Relaxed structures: In0.75Al0.25As/AlSb on In0.75Al0.25As(001)

Each layer is strained to the substrate's lattice, and an alloy is one quasirandom cell.

A superlattice of the two layers (Al29As24In19Sb24), relaxed in r2SCAN:
96
Lattice="8.4584 0 0 0 8.4584 0 0 0 36.933" pbc="T T T"
In 0.005 4.235 0.736
Al 4.225 4.236 0.718
In 0.006 8.453 0.739
In 4.224 8.454 0.668
As 2.232 4.244 2.172
As 6.227 4.235 2.152
As 6.314 8.454 2.232
As 2.145 8.443 2.252
In 2.183 2.131 3.744
In 6.276 2.132 3.736
In 2.186 6.326 3.799
In 6.28 6.327 3.752
As 8.455 2.125 5.176
As 8.44 6.336 5.225
As 4.233 2.116 5.397
As 4.259 6.343 5.443
Al 4.248 0.021 6.749
In 8.43 0.023 6.739
Al 4.249 4.21 6.742
In 8.43 4.21 6.737
As 2.221 0.002 8.134
As 2.214 4.227 8.108
As 6.225 0.103 8.229
As 6.235 4.127 8.203
In 2.172 2.13 9.667
Al 6.285 2.132 9.663
In 2.179 6.328 9.663
In 6.284 6.33 9.659
As 8.356 2.116 11.014
As 0.001 6.346 11.109
As 4.335 2.214 11.191
As 4.233 6.247 11.288
In 8.435 0.028 12.613
In 8.437 4.205 12.613
In 4.249 0.026 12.671
Al 4.249 4.207 12.664
As 2.203 4.202 14.054
As 6.254 4.223 14.101
As 2.096 0.021 14.154
As 6.36 0.004 14.203
In 2.127 6.314 15.636
In 2.127 2.14 15.684
In 6.332 2.141 15.701
In 6.333 6.314 15.689
As 0.006 2.135 17.245
As 0.015 6.321 17.223
As 4.215 6.337 17.249
As 4.224 2.119 17.271
Al 0.006 8.453 18.533
Al 0.006 4.233 18.573
Al 4.224 4.233 18.58
Al 4.224 8.453 18.568
Sb 6.346 4.233 20.144
Sb 2.106 8.456 20.137
Sb 6.353 8.453 20.125
Sb 2.113 4.231 20.157
Al 2.112 2.109 21.719
Al 6.347 2.109 21.709
Al 2.112 6.348 21.723
Al 6.347 6.348 21.716
Sb 4.232 2.112 23.292
Sb 8.456 2.113 23.297
Sb 4.232 6.346 23.296
Sb 8.457 6.345 23.301
Al 0 0.001 24.877
Al 4.231 0.001 24.875
Al 0 4.228 24.876
Al 4.231 4.228 24.874
Sb 2.116 0 26.452
Sb 6.344 0 26.454
Sb 2.115 4.229 26.456
Sb 6.346 4.229 26.458
Al 2.113 2.111 28.034
Al 6.347 2.111 28.034
Al 2.113 6.347 28.034
Al 6.347 6.347 28.035
Sb 0.001 2.103 29.618
Sb 4.23 2.112 29.607
Sb 4.23 6.346 29.608
Sb 0.001 6.356 29.62
Al 0 0.001 31.223
Al 4.231 0.001 31.19
Al 0 4.228 31.179
Al 4.231 4.228 31.18
Sb 2.133 0.001 32.79
Sb 6.327 0.002 32.793
Sb 2.114 4.228 32.752
Sb 6.346 4.227 32.755
Al 2.132 6.327 34.349
Al 2.132 2.132 34.355
Al 6.328 2.132 34.362
Al 6.328 6.327 34.353
Sb 0.005 2.114 35.893
Sb 4.228 6.244 35.942
Sb 0.002 6.345 35.882
Sb 4.226 2.215 35.953
